Relaxed crystal structures

BaBiO2(NO3) (Cm), relaxed in r2SCAN:
{"group": "Cm", "cell": {"a": 5.745, "b": 15.432, "c": 6.013, "beta": 89.36}, "sites": [["Ba", "4b", 0, 0.1521, 0], ["Bi", "4b", 0.0065, 0.3138, 0.4985], ["N", "2a", 0.0235, 0, 0.5332], ["N", "2a", 0.5407, 0, 0.0292], ["O", "2a", -0.0707, 0, 0.7242], ["O", "2a", 0.7209, 0, 0.1451], ["O", "4b", 0.0701, 0.0705, 0.4416], ["O", "4b", 0.2578, 0.2504, 0.7217], ["O", "4b", 0.2556, 0.2485, 0.2756], ["O", "4b", 0.453, 0.0707, -0.0285]]}

BiBeO(PO4) (P31), relaxed in r2SCAN:
{"group": "P3_1", "cell": {"a": 6.851, "c": 6.863}, "sites": [["Bi", "3a", 0.61, -0.0206, 0.005], ["P", "3a", 0.594, 0.0191, 0.515], ["Be", "3a", 0.1109, 0.0165, 0.9855], ["O", "3a", 0.3637, 0.1836, 0.0773], ["O", "3a", 0.2289, 0.347, 0.3315], ["O", "3a", 0.6363, 0.4969, 0.3042], ["O", "3a", 0.4324, 0.5675, 0.022], ["O", "3a", 0.0891, 0.0944, 0.7762]]}

BiBeO(PO4) (P21/c), relaxed in r2SCAN:
{"group": "P2_1/c", "cell": {"a": 4.942, "b": 7.584, "c": 9.943, "beta": 91.5}, "sites": [["Bi", "4e", 0.9887, 0.1057, 0.3123], ["P", "4e", 0.4639, 0.2741, 0.0776], ["Be", "4e", 0.5075, 0.4166, 0.3384], ["O", "4e", 0.2404, 0.4056, 0.0407], ["O", "4e", 0.6199, 0.2751, 0.4514], ["O", "4e", 0.6637, 0.3499, 0.1883], ["O", "4e", 0.3396, 0.1066, 0.1397], ["O", "4e", 0.1988, 0.4223, 0.3192]]}

KBiO(SO4) (P-1), relaxed in r2SCAN:
{"group": "P-1", "cell": {"a": 7.461, "b": 6.118, "c": 7.038, "alpha": 84.68, "beta": 110.42, "gamma": 63.47}, "sites": [["Bi", "2i", 0.2718, 0.8209, 0.1313], ["K", "2i", 0.0045, 0.4396, 0.2774], ["S", "2i", 0.3556, 0.8488, 0.6667], ["O", "2i", 0.2132, 0.8815, 0.4433], ["O", "2i", 0.5928, 0.6746, 0.7201], ["O", "2i", 0.3157, 0.0983, 0.695], ["O", "2i", 0.2931, 0.7269, 0.8066], ["O", "2i", 0.0123, 0.2092, -0.0231]]}

CsBiO(SO4) (P-1), relaxed in r2SCAN:
{"group": "P-1", "cell": {"a": 7.44, "b": 7.125, "c": 7.026, "alpha": 77.87, "beta": 111.31, "gamma": 66.32}, "sites": [["Bi", "2i", 0.2727, 0.8342, 0.1739], ["Cs", "2i", 0.9486, 0.424, 0.2574], ["S", "2i", 0.4107, 0.8301, 0.7], ["O", "2i", 0.219, 0.8902, 0.4773], ["O", "2i", 0.6191, 0.6358, 0.7441], ["O", "2i", 0.4319, 0.0274, 0.6943], ["O", "2i", 0.353, 0.766, 0.8748], ["O", "2i", 0.03, 0.1742, -0.0351]]}

KBiO(SO4) (I-4), relaxed in r2SCAN:
{"group": "I-4", "cell": {"a": 15.634, "c": 5.301}, "sites": [["Bi", "8g", 0.05, 0.1037, 0.2175], ["K", "8g", 0.1168, 0.3138, 0.9259], ["S", "8g", 0.2608, 0.0953, 0.0145], ["O", "8g", 0.1836, 0.1509, 0.0681], ["O", "8g", 0.2335, 1.026, 0.8351], ["O", "8g", 0.2903, 0.0551, 0.2476], ["O", "8g", 0.326, 0.1491, 0.8991], ["O", "8g", 0.0359, 0.0839, 0.8182]]}

BiMgO(PO4) (P21/c), relaxed in r2SCAN:
{"group": "P2_1/n", "cell": {"a": 7.222, "b": 11.222, "c": 5.239, "beta": 107.86}, "sites": [["Bi", "4e", 0.1901, 0.098, 0.1141], ["Mg", "4e", 0.8143, 0.0837, 0.3717], ["P", "4e", 0.022, 0.3484, 0.2216], ["O", "4e", 0.115, 0.3289, 0.9968], ["O", "4e", 0.1616, 0.4169, 0.4591], ["O", "4e", 0.9818, 0.2232, 0.3127], ["O", "4e", 0.8333, 0.4208, 0.1134], ["O", "4e", 0.0154, 0.975, 0.2548]]}

BiAlSiO5 (P21/c), relaxed in r2SCAN:
{"group": "P2_1/n", "cell": {"a": 6.976, "b": 11.063, "c": 5.073, "beta": 106.56}, "sites": [["Bi", "4e", 0.2014, 0.1046, 0.1207], ["Al", "4e", 0.8172, 0.0791, 0.3722], ["Si", "4e", 0.0283, 0.349, 0.2363], ["O", "4e", 0.1463, 0.3288, 1.0041], ["O", "4e", 0.171, 0.4186, 0.4999], ["O", "4e", 0.9759, 0.2114, 0.312], ["O", "4e", 0.8301, 0.4304, 0.1024], ["O", "4e", 0.0146, 0.9736, 0.2693]]}

BiScSiO5 (P21/c), relaxed in r2SCAN:
{"group": "P2_1/n", "cell": {"a": 7.463, "b": 11.372, "c": 5.34, "beta": 108.64}, "sites": [["Bi", "4e", 0.1897, 0.101, 0.1339], ["Sc", "4e", 0.8091, 0.0865, 0.3633], ["Si", "4e", 0.0233, 0.3511, 0.2165], ["O", "4e", 0.1191, 0.3243, 0.9868], ["O", "4e", 0.1673, 0.4262, 0.4574], ["O", "4e", 0.9822, 0.2201, 0.3119], ["O", "4e", 0.8296, 0.4265, 0.0906], ["O", "4e", 0.0156, 0.974, 0.2561]]}

CaBiO(PO4) (P21/c), relaxed in r2SCAN:
{"group": "P2_1/n", "cell": {"a": 7.88, "b": 11.456, "c": 5.66, "beta": 112.35}, "sites": [["Bi", "4e", 0.1778, 0.0955, 0.1372], ["Ca", "4e", 0.8022, 0.0952, 0.3536], ["P", "4e", 0.0185, 0.3529, 0.1943], ["O", "4e", 0.0788, 0.3273, 0.9715], ["O", "4e", 0.1625, 0.4281, 0.4035], ["O", "4e", 1.0004, 0.2344, 0.3116], ["O", "4e", 0.8342, 0.419, 0.0955], ["O", "4e", 0.0124, 0.9777, 0.2419]]}
